Relaxed surfaces of Hf3Pd4P3 (Pnma)

Miller indices refer to the conventional cell with roughly a = 16.3 Å, b = 3.8 Å, c = 10.0 Å. A slab's termination, or an adsorbate's site, needn't be the most stable one. Unless it was free, the lattice is the bulk crystal's, which may come from another functional.

A (001) slab (12 Hf, 12 P and 16 Pd atoms), relaxed in RPBE:
40
Lattice="3.8254 0 0 0 16.6112 0 0 0 24.7618" pbc="T T F"
Pd 0.956 11.776 7.77
Pd 2.869 9.418 8.032
Pd 2.869 5.388 8.135
P 2.869 15.987 8.138
P 2.869 2.929 8.522
Pd 0.956 14.544 8.645
Hf 0.956 7.555 8.746
Hf 0.956 1.009 8.835
P 0.956 10.184 9.533
Hf 2.869 12.219 9.754
Hf 0.956 4.262 10.002
P 2.869 6.51 10.26
Hf 2.869 15.558 10.71
Pd 2.869 2.161 10.888
P 0.956 13.67 10.931
Hf 2.869 9.169 11.087
P 0.956 0.709 11.579
Pd 0.956 6.974 11.74
Pd 0.956 11.216 11.918
Pd 2.869 4.877 12.099
Pd 2.869 13.183 12.662
Pd 0.956 2.911 12.844
Pd 0.956 15.28 13.022
P 0.956 9.015 13.183
Hf 2.869 0.864 13.675
P 0.956 5.364 13.83
Pd 2.869 10.467 13.874
Hf 2.869 7.252 14.052
P 2.869 14.816 14.502
Hf 0.956 12.568 14.76
Hf 2.869 3.914 15.008
P 0.956 1.878 15.229
Hf 0.956 9.315 15.926
Hf 0.956 15.861 16.016
Pd 0.956 6.238 16.116
P 2.869 11.234 16.24
P 2.869 7.682 16.624
Pd 2.869 13.693 16.627
Pd 2.869 1.113 16.73
Pd 0.956 3.47 16.992

A (001) slab with H added as an adsorbate (1 H, 24 Hf, 24 P and 32 Pd atoms), relaxed in RPBE with the first 54 atoms held:
81
Lattice="7.6508 0 0 0 16.6112 0 0 0 24.7618" pbc="T T F"
Pd 0.956 11.776 6.52
Pd 4.782 11.776 6.52
Pd 2.869 9.418 6.782
Pd 6.694 9.418 6.782
Pd 2.869 5.388 6.885
Pd 6.694 5.388 6.885
P 2.869 15.987 6.888
P 6.694 15.987 6.888
P 2.869 2.929 7.272
P 6.694 2.929 7.272
Pd 0.956 14.544 7.395
Pd 4.782 14.544 7.395
Hf 0.956 7.555 7.496
Hf 4.782 7.555 7.496
Hf 0.956 1.009 7.585
Hf 4.782 1.009 7.585
P 0.956 10.184 8.283
P 4.782 10.184 8.283
Hf 2.869 12.219 8.504
Hf 6.694 12.219 8.504
Hf 0.956 4.262 8.752
Hf 4.782 4.262 8.752
P 2.869 6.51 9.01
P 6.694 6.51 9.01
Hf 2.869 15.558 9.46
Hf 6.694 15.558 9.46
Pd 2.869 2.161 9.638
Pd 6.694 2.161 9.638
P 0.956 13.67 9.681
P 4.782 13.67 9.681
Hf 2.869 9.169 9.837
Hf 6.694 9.169 9.837
P 0.956 0.709 10.329
P 4.782 0.709 10.329
Pd 0.956 6.974 10.49
Pd 4.782 6.974 10.49
Pd 0.956 11.216 10.668
Pd 4.782 11.216 10.668
Pd 2.869 4.877 10.849
Pd 6.694 4.877 10.849
Pd 2.869 13.183 11.412
Pd 6.694 13.183 11.412
Pd 0.956 2.911 11.594
Pd 4.782 2.911 11.594
Pd 0.956 15.28 11.772
Pd 4.782 15.28 11.772
P 0.956 9.015 11.933
P 4.782 9.015 11.933
Hf 2.869 0.864 12.425
Hf 6.694 0.864 12.425
P 0.956 5.364 12.58
P 4.782 5.364 12.58
Pd 2.869 10.467 12.624
Pd 6.694 10.467 12.624
Hf 2.869 7.251 12.801
Hf 6.695 7.251 12.801
P 2.887 14.798 13.289
P 6.676 14.797 13.289
Hf 0.959 12.513 13.427
Hf 4.783 12.602 13.591
Hf 2.873 3.924 13.757
Hf 6.691 3.924 13.756
P 0.956 1.909 13.978
P 4.783 1.884 13.978
Hf 0.956 9.304 14.68
Hf 4.782 9.311 14.668
Hf 0.958 15.899 14.765
Hf 4.783 15.879 14.752
Pd 0.957 6.242 14.859
Pd 4.782 6.244 14.866
P 2.879 11.218 14.984
P 6.686 11.218 14.983
Pd 2.872 1.159 15.443
Pd 6.693 1.157 15.445
P 2.87 7.672 15.378
P 6.695 7.673 15.377
Pd 2.624 13.647 15.412
Pd 6.949 13.645 15.412
Pd 4.784 3.495 15.743
Pd 0.957 3.486 15.754
H 0.955 14.289 16.148

A (001) slab with H added as an adsorbate (1 H, 24 Hf, 24 P and 32 Pd atoms), relaxed in RPBE with the first 54 atoms held:
81
Lattice="7.6508 0 0 0 16.6112 0 0 0 24.7618" pbc="T T F"
Pd 0.956 11.776 6.52
Pd 4.782 11.776 6.52
Pd 2.869 9.418 6.782
Pd 6.694 9.418 6.782
Pd 2.869 5.388 6.885
Pd 6.694 5.388 6.885
P 2.869 15.987 6.888
P 6.694 15.987 6.888
P 2.869 2.929 7.272
P 6.694 2.929 7.272
Pd 0.956 14.544 7.395
Pd 4.782 14.544 7.395
Hf 0.956 7.555 7.496
Hf 4.782 7.555 7.496
Hf 0.956 1.009 7.585
Hf 4.782 1.009 7.585
P 0.956 10.184 8.283
P 4.782 10.184 8.283
Hf 2.869 12.219 8.504
Hf 6.694 12.219 8.504
Hf 0.956 4.262 8.752
Hf 4.782 4.262 8.752
P 2.869 6.51 9.01
P 6.694 6.51 9.01
Hf 2.869 15.558 9.46
Hf 6.694 15.558 9.46
Pd 2.869 2.161 9.638
Pd 6.694 2.161 9.638
P 0.956 13.67 9.681
P 4.782 13.67 9.681
Hf 2.869 9.169 9.837
Hf 6.694 9.169 9.837
P 0.956 0.709 10.329
P 4.782 0.709 10.329
Pd 0.956 6.974 10.49
Pd 4.782 6.974 10.49
Pd 0.956 11.216 10.668
Pd 4.782 11.216 10.668
Pd 2.869 4.877 10.849
Pd 6.694 4.877 10.849
Pd 2.869 13.183 11.412
Pd 6.694 13.183 11.412
Pd 0.956 2.911 11.594
Pd 4.782 2.911 11.594
Pd 0.956 15.28 11.772
Pd 4.782 15.28 11.772
P 0.956 9.015 11.933
P 4.782 9.015 11.933
Hf 2.869 0.864 12.425
Hf 6.694 0.864 12.425
P 0.956 5.364 12.58
P 4.782 5.364 12.58
Pd 2.869 10.467 12.624
Pd 6.694 10.467 12.624
Hf 2.869 7.255 12.8
Hf 6.694 7.252 12.802
P 2.868 14.828 13.258
P 6.695 14.792 13.257
Hf 0.951 12.566 13.505
Hf 4.784 12.565 13.502
Hf 2.869 3.921 13.766
Hf 6.695 3.925 13.758
P 0.96 1.881 13.994
P 4.778 1.883 13.992
Hf 0.956 9.313 14.676
Hf 4.782 9.313 14.676
Hf 0.953 15.872 14.76
Hf 4.781 15.872 14.761
Pd 0.956 6.244 14.864
Pd 4.782 6.244 14.864
P 2.869 11.218 14.994
P 6.694 11.238 14.991
P 2.869 7.679 15.372
P 6.694 7.681 15.378
Pd 2.868 13.64 15.354
Pd 6.683 13.7 15.386
Pd 6.692 1.142 15.453
Pd 2.87 1.199 15.46
Pd 0.937 3.5 15.747
Pd 4.8 3.501 15.747
H 2.87 16.149 16.069

A (001) slab with H added as an adsorbate (1 H, 24 Hf, 24 P and 32 Pd atoms), relaxed in RPBE with the first 54 atoms held:
81
Lattice="7.6508 0 0 0 16.6112 0 0 0 24.7618" pbc="T T F"
Pd 0.956 11.776 6.52
Pd 4.782 11.776 6.52
Pd 2.869 9.418 6.782
Pd 6.694 9.418 6.782
Pd 2.869 5.388 6.885
Pd 6.694 5.388 6.885
P 2.869 15.987 6.888
P 6.694 15.987 6.888
P 2.869 2.929 7.272
P 6.694 2.929 7.272
Pd 0.956 14.544 7.395
Pd 4.782 14.544 7.395
Hf 0.956 7.555 7.496
Hf 4.782 7.555 7.496
Hf 0.956 1.009 7.585
Hf 4.782 1.009 7.585
P 0.956 10.184 8.283
P 4.782 10.184 8.283
Hf 2.869 12.219 8.504
Hf 6.694 12.219 8.504
Hf 0.956 4.262 8.752
Hf 4.782 4.262 8.752
P 2.869 6.51 9.01
P 6.694 6.51 9.01
Hf 2.869 15.558 9.46
Hf 6.694 15.558 9.46
Pd 2.869 2.161 9.638
Pd 6.694 2.161 9.638
P 0.956 13.67 9.681
P 4.782 13.67 9.681
Hf 2.869 9.169 9.837
Hf 6.694 9.169 9.837
P 0.956 0.709 10.329
P 4.782 0.709 10.329
Pd 0.956 6.974 10.49
Pd 4.782 6.974 10.49
Pd 0.956 11.216 10.668
Pd 4.782 11.216 10.668
Pd 2.869 4.877 10.849
Pd 6.694 4.877 10.849
Pd 2.869 13.183 11.412
Pd 6.694 13.183 11.412
Pd 0.956 2.911 11.594
Pd 4.782 2.911 11.594
Pd 0.956 15.28 11.772
Pd 4.782 15.28 11.772
P 0.956 9.015 11.933
P 4.782 9.015 11.933
Hf 2.869 0.864 12.425
Hf 6.694 0.864 12.425
P 0.956 5.364 12.58
P 4.782 5.364 12.58
Pd 2.869 10.467 12.624
Pd 6.694 10.467 12.624
Hf 2.883 7.251 12.8
Hf 6.68 7.251 12.8
P 2.871 14.819 13.251
P 6.692 14.819 13.251
Hf 0.956 12.557 13.51
Hf 4.782 12.556 13.51
Hf 2.873 3.918 13.781
Hf 6.691 3.918 13.781
P 0.956 1.877 13.975
P 4.782 1.872 13.967
Hf 0.956 9.312 14.671
Hf 4.782 9.285 14.679
Pd 0.957 6.243 14.836
Hf 0.956 15.859 14.766
Hf 4.782 15.858 14.784
Pd 4.781 6.182 14.949
P 2.873 11.227 14.991
P 6.691 11.227 14.992
P 2.866 7.678 15.362
P 6.698 7.678 15.362
Pd 2.86 13.69 15.368
Pd 6.703 13.691 15.368
Pd 2.87 1.115 15.464
Pd 6.694 1.115 15.464
Pd 0.957 3.484 15.744
Pd 4.782 3.477 15.784
H 4.781 5.102 16.391

A (001) slab with H added as an adsorbate (1 H, 24 Hf, 24 P and 32 Pd atoms), relaxed in RPBE with the first 54 atoms held:
81
Lattice="7.6508 0 0 0 16.6112 0 0 0 24.7618" pbc="T T F"
Pd 0.956 11.776 6.52
Pd 4.782 11.776 6.52
Pd 2.869 9.418 6.782
Pd 6.694 9.418 6.782
Pd 2.869 5.388 6.885
Pd 6.694 5.388 6.885
P 2.869 15.987 6.888
P 6.694 15.987 6.888
P 2.869 2.929 7.272
P 6.694 2.929 7.272
Pd 0.956 14.544 7.395
Pd 4.782 14.544 7.395
Hf 0.956 7.555 7.496
Hf 4.782 7.555 7.496
Hf 0.956 1.009 7.585
Hf 4.782 1.009 7.585
P 0.956 10.184 8.283
P 4.782 10.184 8.283
Hf 2.869 12.219 8.504
Hf 6.694 12.219 8.504
Hf 0.956 4.262 8.752
Hf 4.782 4.262 8.752
P 2.869 6.51 9.01
P 6.694 6.51 9.01
Hf 2.869 15.558 9.46
Hf 6.694 15.558 9.46
Pd 2.869 2.161 9.638
Pd 6.694 2.161 9.638
P 0.956 13.67 9.681
P 4.782 13.67 9.681
Hf 2.869 9.169 9.837
Hf 6.694 9.169 9.837
P 0.956 0.709 10.329
P 4.782 0.709 10.329
Pd 0.956 6.974 10.49
Pd 4.782 6.974 10.49
Pd 0.956 11.216 10.668
Pd 4.782 11.216 10.668
Pd 2.869 4.877 10.849
Pd 6.694 4.877 10.849
Pd 2.869 13.183 11.412
Pd 6.694 13.183 11.412
Pd 0.956 2.911 11.594
Pd 4.782 2.911 11.594
Pd 0.956 15.28 11.772
Pd 4.782 15.28 11.772
P 0.956 9.015 11.933
P 4.782 9.015 11.933
Hf 2.869 0.864 12.425
Hf 6.694 0.864 12.425
P 0.956 5.364 12.58
P 4.782 5.364 12.58
Pd 2.869 10.467 12.624
Pd 6.694 10.467 12.624
Hf 2.869 7.249 12.8
Hf 6.694 7.249 12.8
P 2.877 14.815 13.255
P 6.687 14.815 13.255
Hf 0.956 12.552 13.492
Hf 4.782 12.56 13.519
Hf 2.879 3.916 13.748
Hf 6.685 3.916 13.748
P 0.956 1.94 13.898
P 4.782 1.836 14.066
Hf 0.956 9.306 14.677
Hf 4.782 9.304 14.676
Hf 0.956 15.869 14.746
Hf 4.782 15.836 14.779
Pd 0.956 6.248 14.864
Pd 4.782 6.238 14.869
P 2.872 11.219 14.991
P 6.692 11.219 14.991
P 2.87 7.674 15.375
P 6.693 7.674 15.375
Pd 2.823 13.67 15.352
Pd 6.741 13.67 15.352
Pd 2.84 1.088 15.531
Pd 6.724 1.088 15.531
Pd 0.956 3.481 15.718
Pd 4.782 3.489 15.748
H 0.956 0.59 16.321

A (101) slab (12 Hf, 12 P and 16 Pd atoms), relaxed in RPBE with the first 17 atoms held:
40
Lattice="3.8254 0 0 0 19.4573 0 0 0 24.2223" pbc="T T F"
P 2.869 1.271 10.541
Pd 2.869 13.307 10.586
Hf 2.869 16.31 10.896
Pd 2.869 10.347 11.035
Pd 0.956 5.481 11.216
Hf 0.956 18.975 11.355
Pd 0.956 2.521 11.665
P 0.956 14.557 11.71
P 0.956 9.466 12.31
Pd 0.956 12.038 12.294
Hf 2.869 7.508 12.415
P 2.869 17.985 13.048
Pd 2.869 1.01 13.187
Hf 2.869 4.111 13.199
Pd 0.956 16.448 13.247
P 0.956 5.982 13.601
Hf 2.869 14.058 13.558
P 2.869 3.475 7.618
Pd 2.869 7.577 7.822
Hf 0.956 5.217 8.328
P 2.869 10.029 8.545
Hf 0.956 2.004 8.796
Pd 2.869 18.815 9.084
Hf 0.956 11.806 9.343
Pd 0.956 14.85 9.273
P 0.956 17.31 9.333
Hf 0.956 8.425 9.728
P 2.869 6.428 9.933
Pd 2.869 3.837 10.068
Hf 2.869 10.664 13.984
P 0.956 2.163 14.213
Pd 0.956 8.466 14.467
P 0.956 12.333 14.79
Hf 0.956 18.943 14.932
Pd 2.869 6.338 15.092
Pd 2.869 16.914 15.35
Pd 0.956 4.165 15.5
Pd 0.956 14.615 15.474
Hf 2.869 2.088 16.01
P 2.869 19.119 16.673

A (101) slab (12 Hf, 12 P and 16 Pd atoms), relaxed in RPBE with the first 27 atoms held:
40
Lattice="3.8254 0 0 0 19.4573 0 0 0 24.2223" pbc="T T F"
P 2.869 3.475 6.368
Pd 2.869 7.577 6.572
Hf 0.956 5.217 7.078
P 2.869 10.029 7.295
Hf 0.956 2.004 7.546
Pd 2.869 18.815 7.834
Pd 0.956 14.85 8.023
Hf 0.956 11.806 8.093
P 0.956 17.31 8.083
Hf 0.956 8.425 8.478
P 2.869 6.428 8.683
Pd 2.869 3.837 8.818
P 2.869 1.271 9.291
Pd 2.869 13.307 9.336
Hf 2.869 16.31 9.646
Pd 2.869 10.347 9.785
Pd 0.956 5.481 9.966
Hf 0.956 18.975 10.105
Pd 0.956 2.521 10.415
P 0.956 14.557 10.46
Pd 0.956 12.038 11.044
P 0.956 9.466 11.06
Hf 2.869 7.508 11.165
P 2.869 17.985 11.798
Pd 2.869 1.01 11.937
Hf 2.869 4.111 11.949
Pd 0.956 16.448 11.997
P 0.956 6.013 12.44
Hf 2.869 14.037 12.387
Hf 2.869 10.654 12.731
P 0.956 2.162 12.963
Pd 0.956 8.476 13.226
P 0.956 12.323 13.555
Hf 0.956 18.941 13.682
Pd 2.869 6.345 13.883
Pd 2.869 16.908 14.103
Pd 0.956 4.161 14.254
Pd 0.956 14.616 14.264
Hf 2.869 2.086 14.762
P 2.869 19.118 15.423

A (101) slab with H added as an adsorbate (1 H, 24 Hf, 24 P and 32 Pd atoms), relaxed in RPBE with the first 50 atoms held:
81
Lattice="7.6508 0 0 0 19.4573 0 0 0 24.2223" pbc="T T F"
P 2.869 19.119 6.299
P 6.694 19.119 6.299
Hf 2.869 2.088 6.963
Hf 6.694 2.088 6.963
Pd 0.956 4.165 7.473
Pd 4.782 4.165 7.473
Pd 0.956 14.615 7.498
Pd 4.782 14.615 7.498
Pd 2.869 16.914 7.622
Pd 6.694 16.914 7.622
Pd 2.869 6.338 7.881
Pd 6.694 6.338 7.881
Hf 0.956 18.943 8.04
Hf 4.782 18.943 8.04
P 0.956 12.333 8.183
P 4.782 12.333 8.183
Pd 0.956 8.466 8.505
Pd 4.782 8.466 8.505
P 0.956 2.163 8.759
P 4.782 2.163 8.759
Hf 2.869 10.664 8.988
Hf 6.694 10.664 8.988
P 0.956 5.982 9.371
P 4.782 5.982 9.371
Hf 2.869 14.058 9.415
Hf 6.694 14.058 9.415
Pd 0.956 16.448 9.725
Pd 4.782 16.448 9.725
Pd 2.869 1.01 9.786
Pd 6.694 1.01 9.786
Hf 2.869 4.111 9.773
Hf 6.694 4.111 9.773
P 2.869 17.985 9.924
P 6.694 17.985 9.924
Hf 2.869 7.508 10.557
Hf 6.694 7.508 10.557
P 0.956 9.466 10.662
P 4.782 9.466 10.662
Pd 0.956 12.038 10.678
Pd 4.782 12.038 10.678
Pd 0.956 2.521 11.308
Pd 4.782 2.521 11.308
P 0.956 14.557 11.263
P 4.782 14.557 11.263
Hf 0.956 18.975 11.617
Hf 4.782 18.975 11.617
Pd 0.956 5.481 11.756
Pd 4.782 5.481 11.756
Pd 2.869 10.347 11.937
Pd 6.694 10.347 11.937
Hf 2.868 16.244 12.185
Hf 6.695 16.244 12.185
Pd 2.873 13.265 12.435
Pd 6.691 13.265 12.435
P 2.869 1.264 12.456
P 6.694 1.264 12.456
Pd 2.86 3.845 12.906
Pd 6.703 3.845 12.906
P 2.879 6.436 13.049
P 6.685 6.436 13.049
Hf 0.956 8.437 13.173
Hf 4.782 8.395 13.311
Hf 0.956 11.79 13.655
Hf 4.782 11.775 13.652
Pd 0.956 14.805 13.747
Pd 4.782 14.813 13.747
P 0.956 17.305 13.674
P 4.782 17.309 13.673
Pd 2.867 18.802 13.903
Pd 6.696 18.802 13.903
Hf 0.956 1.981 14.179
Hf 4.782 2.009 14.184
P 2.865 9.998 14.428
P 6.698 9.998 14.428
Hf 4.782 5.208 14.622
Hf 0.956 5.196 14.692
Pd 2.61 7.559 15.2
Pd 6.954 7.559 15.2
P 2.87 3.471 15.355
P 6.694 3.471 15.355
H 0.956 6.921 15.972

A (101) slab with H added as an adsorbate (1 H, 24 Hf, 24 P and 32 Pd atoms), relaxed in RPBE with the first 54 atoms held:
81
Lattice="7.6508 0 0 0 19.4573 0 0 0 24.2223" pbc="T T F"
P 2.869 3.475 6.368
P 6.694 3.475 6.368
Pd 2.869 7.577 6.572
Pd 6.694 7.577 6.572
Hf 0.956 5.217 7.078
Hf 4.782 5.217 7.078
P 2.869 10.029 7.295
P 6.694 10.029 7.295
Hf 0.956 2.004 7.546
Hf 4.782 2.004 7.546
Pd 2.869 18.815 7.834
Pd 6.694 18.815 7.834
Pd 0.956 14.85 8.023
Pd 4.782 14.85 8.023
Hf 0.956 11.806 8.093
Hf 4.782 11.806 8.093
P 0.956 17.31 8.083
P 4.782 17.31 8.083
Hf 0.956 8.425 8.478
Hf 4.782 8.425 8.478
P 2.869 6.428 8.683
P 6.694 6.428 8.683
Pd 2.869 3.837 8.818
Pd 6.694 3.837 8.818
P 2.869 1.271 9.291
P 6.694 1.271 9.291
Pd 2.869 13.307 9.336
Pd 6.694 13.307 9.336
Hf 2.869 16.31 9.646
Hf 6.694 16.31 9.646
Pd 2.869 10.347 9.785
Pd 6.694 10.347 9.785
Pd 0.956 5.481 9.966
Pd 4.782 5.481 9.966
Hf 0.956 18.975 10.105
Hf 4.782 18.975 10.105
Pd 0.956 2.521 10.415
Pd 4.782 2.521 10.415
P 0.956 14.557 10.46
P 4.782 14.557 10.46
Pd 0.956 12.038 11.044
Pd 4.782 12.038 11.044
P 0.956 9.466 11.06
P 4.782 9.466 11.06
Hf 2.869 7.508 11.165
Hf 6.694 7.508 11.165
P 2.869 17.985 11.798
P 6.694 17.985 11.798
Pd 2.869 1.01 11.937
Pd 6.694 1.01 11.937
Hf 2.869 4.111 11.949
Hf 6.694 4.111 11.949
Pd 0.956 16.448 11.997
Pd 4.782 16.448 11.997
P 4.782 6.005 12.419
Hf 2.883 14.033 12.381
Hf 6.68 14.033 12.381
P 0.956 6.022 12.488
Hf 2.794 10.635 12.779
Hf 6.769 10.635 12.779
P 0.956 2.155 12.964
P 4.782 2.151 12.96
Pd 4.782 8.473 13.215
Pd 0.956 8.368 13.254
P 4.782 12.277 13.547
P 0.956 12.396 13.533
Hf 0.956 18.933 13.683
Hf 4.782 18.941 13.683
Pd 2.913 6.309 13.903
Pd 6.651 6.309 13.903
Pd 2.882 16.907 14.103
Pd 6.682 16.907 14.103
Pd 0.956 4.158 14.243
Pd 4.782 4.134 14.262
H 0.956 9.681 14.274
Pd 4.782 14.585 14.26
Pd 0.956 14.657 14.266
Hf 2.865 2.081 14.763
Hf 6.699 2.081 14.763
P 2.868 19.112 15.425
P 6.695 19.112 15.425
